Relaxed structures from a DFT study of these cases:
- interstitial Cl in Pt (Fm-3m)
- a neutral Pt vacancy in Pt (Fm-3m)
- Cl trapped at a vacancy in Pt (Fm-3m)
- Cl migration by the interstitial mechanism in Pt (Fm-3m)

They can include metastable forms, forms that only their symmetry keeps from distorting, and reference structures, such as a clean host or a free molecule. Many lattices were held, and may come from another functional. Learned potentials proposed many of the starting structures, and made any amorphous part.

A supercell (1 Cl and 108 Pt atoms), relaxed in r2SCAN:
109
Lattice="0 0 11.8328 11.8328 0 0 0 11.8328 0" pbc="T T T"
Pt 0.015 0.015 0.016
Pt 5.903 5.902 0.015
Pt 4.202 1.717 1.72
Pt 1.718 4.201 1.721
Pt 11.723 6.027 1.933
Pt 6.028 11.722 1.934
Pt 7.897 1.965 1.967
Pt 11.818 1.978 1.979
Pt 5.934 3.939 1.979
Pt 9.853 3.951 1.966
Pt 3.94 5.933 1.979
Pt 7.892 5.92 1.972
Pt 1.967 7.896 1.966
Pt 5.921 7.891 1.972
Pt 9.836 7.914 1.963
Pt 7.915 9.835 1.964
Pt 3.952 9.853 1.966
Pt 11.83 9.858 1.972
Pt 1.979 11.817 1.979
Pt 9.859 11.829 1.972
Cl 2.958 2.956 2.955
Pt 5.934 1.978 3.94
Pt 11.817 3.939 3.94
Pt 1.978 5.934 3.94
Pt 9.858 5.92 3.947
Pt 11.83 7.891 3.947
Pt 5.921 9.857 3.947
Pt 3.939 11.816 3.94
Pt 7.892 11.83 3.947
Pt 9.853 1.966 3.952
Pt 7.898 3.951 3.951
Pt 6.026 6.025 3.986
Pt 3.952 7.897 3.951
Pt 7.914 7.914 3.955
Pt 9.836 9.836 3.955
Pt 1.966 9.852 3.951
Pt 11.725 11.724 3.986
Pt 1.719 1.72 4.2
Pt 4.196 4.197 4.197
Pt 5.903 0.014 5.903
Pt 3.939 1.978 5.933
Pt 7.892 1.971 5.921
Pt 1.978 3.939 5.933
Pt 9.858 3.946 5.921
Pt 0.015 5.903 5.903
Pt 7.932 5.945 5.946
Pt 1.972 7.891 5.921
Pt 5.946 7.931 5.946
Pt 9.869 7.881 5.924
Pt 11.805 9.818 5.946
Pt 3.946 9.857 5.921
Pt 7.882 9.869 5.924
Pt 9.819 11.804 5.946
Pt 11.723 1.932 6.027
Pt 6.026 3.985 6.026
Pt 3.986 6.026 6.026
Pt 1.932 11.723 6.026
Pt 1.966 1.966 7.897
Pt 5.921 1.971 7.892
Pt 9.836 1.964 7.915
Pt 11.831 3.946 7.892
Pt 3.951 3.951 7.897
Pt 7.914 3.954 7.915
Pt 1.972 5.92 7.892
Pt 5.946 5.945 7.932
Pt 9.869 5.923 7.882
Pt 3.955 7.914 7.915
Pt 7.9 7.9 7.901
Pt 11.828 7.881 7.882
Pt 1.964 9.836 7.915
Pt 9.851 9.85 7.901
Pt 5.923 9.869 7.882
Pt 3.946 11.83 7.892
Pt 7.882 11.827 7.882
Pt 11.805 11.804 7.932
Pt 7.915 1.963 9.836
Pt 9.836 3.954 9.837
Pt 11.805 5.945 9.819
Pt 1.964 7.914 9.837
Pt 3.954 9.836 9.836
Pt 5.946 11.804 9.819
Pt 3.951 1.966 9.853
Pt 11.83 1.971 9.859
Pt 5.921 3.946 9.858
Pt 1.967 3.951 9.854
Pt 3.947 5.92 9.858
Pt 7.881 5.923 9.869
Pt 5.923 7.881 9.869
Pt 9.851 7.9 9.851
Pt 7.901 9.85 9.85
Pt 11.828 9.869 9.87
Pt 1.971 11.83 9.859
Pt 9.87 11.827 9.869
Pt 6.027 1.933 11.723
Pt 11.725 3.985 11.725
Pt 1.934 6.026 11.724
Pt 3.985 11.724 11.724
Pt 1.979 1.978 11.818
Pt 9.859 1.971 11.83
Pt 3.94 3.939 11.818
Pt 7.892 3.946 11.83
Pt 9.819 5.946 11.805
Pt 3.947 7.891 11.83
Pt 7.881 7.881 11.827
Pt 11.805 7.931 11.805
Pt 5.946 9.819 11.805
Pt 1.972 9.858 11.83
Pt 9.87 9.869 11.827
Pt 7.932 11.804 11.805

A supercell (1 Cl and 107 Pt atoms), relaxed in r2SCAN:
108
Lattice="0 0 11.8328 11.8328 0 0 0 11.8328 0" pbc="T T T"
Pt 3.926 0 0.001
Pt 1.922 1.924 0.017
Pt 11.831 3.928 0.001
Cl 11.426 11.427 0.407
Pt 2.006 0.005 1.995
Pt 5.921 0.015 1.966
Pt 0.004 2.009 1.994
Pt 3.938 1.979 1.958
Pt 7.858 2.029 1.966
Pt 1.975 3.941 1.958
Pt 5.902 3.959 1.964
Pt 9.861 3.969 1.972
Pt 0.011 5.924 1.965
Pt 3.956 5.905 1.964
Pt 7.888 5.926 1.969
Pt 2.026 7.861 1.965
Pt 5.923 7.89 1.97
Pt 9.861 7.887 1.972
Pt 3.966 9.863 1.972
Pt 7.884 9.864 1.972
Pt 9.776 0.079 2.057
Pt 0.076 9.779 2.057
Pt 0.01 0.013 3.949
Pt 7.885 0.028 3.947
Pt 1.977 1.98 3.947
Pt 5.913 1.995 3.94
Pt 3.939 3.943 3.945
Pt 1.991 5.916 3.94
Pt 5.913 5.916 3.946
Pt 9.861 5.926 3.944
Pt 0.025 7.888 3.947
Pt 7.886 7.889 3.945
Pt 5.922 9.864 3.945
Pt 9.86 9.863 3.949
Pt 3.976 0.016 3.961
Pt 9.866 2.03 3.975
Pt 0.013 3.979 3.961
Pt 7.88 3.965 3.951
Pt 3.962 7.882 3.951
Pt 2.027 9.868 3.975
Pt 1.98 0.014 5.926
Pt 5.926 0.017 5.905
Pt 9.866 0.015 5.911
Pt 0.011 1.983 5.926
Pt 3.94 1.983 5.925
Pt 7.89 1.996 5.918
Pt 1.979 3.944 5.925
Pt 5.907 3.949 5.924
Pt 9.867 3.959 5.929
Pt 0.013 5.93 5.906
Pt 3.945 5.91 5.924
Pt 7.884 5.916 5.918
Pt 1.992 7.893 5.919
Pt 5.914 7.886 5.918
Pt 9.861 7.89 5.91
Pt 0.012 9.869 5.911
Pt 3.957 9.868 5.929
Pt 7.886 9.864 5.909
Pt 3.945 0.017 7.886
Pt 7.87 0.017 7.855
Pt 11.831 0 7.904
Pt 1.955 1.957 7.919
Pt 5.907 1.982 7.891
Pt 9.873 1.979 7.893
Pt 0.014 3.948 7.887
Pt 3.929 3.932 7.904
Pt 7.886 3.942 7.893
Pt 1.979 5.91 7.892
Pt 5.908 5.91 7.888
Pt 9.866 5.905 7.876
Pt 0.013 7.874 7.856
Pt 3.94 7.888 7.893
Pt 7.88 7.883 7.87
Pt 1.977 9.876 7.893
Pt 5.902 9.869 7.875
Pt 9.859 9.863 7.864
Pt 9.838 0.006 9.824
Pt 7.891 5.916 9.841
Pt 5.914 7.894 9.841
Pt 9.866 7.861 9.805
Pt 0.003 9.841 9.824
Pt 7.858 9.87 9.805
Pt 5.906 0.014 9.852
Pt 11.815 1.925 9.908
Pt 3.913 1.956 9.878
Pt 7.886 1.979 9.855
Pt 1.954 3.915 9.878
Pt 5.907 3.943 9.854
Pt 9.874 3.94 9.856
Pt 0.011 5.909 9.852
Pt 3.941 5.91 9.854
Pt 1.977 7.888 9.855
Pt 3.939 9.876 9.856
Pt 1.923 11.817 9.908
Pt 7.885 0.013 11.822
Pt 5.906 1.982 11.821
Pt 9.839 2.007 11.829
Pt 3.944 3.947 11.818
Pt 7.872 3.978 11.819
Pt 1.979 5.909 11.82
Pt 5.927 5.93 11.819
Pt 9.867 5.924 11.82
Pt 0.01 7.888 11.822
Pt 3.976 7.875 11.818
Pt 7.887 7.89 11.807
Pt 2.006 9.841 11.829
Pt 9.777 9.781 11.756
Pt 5.921 9.87 11.82
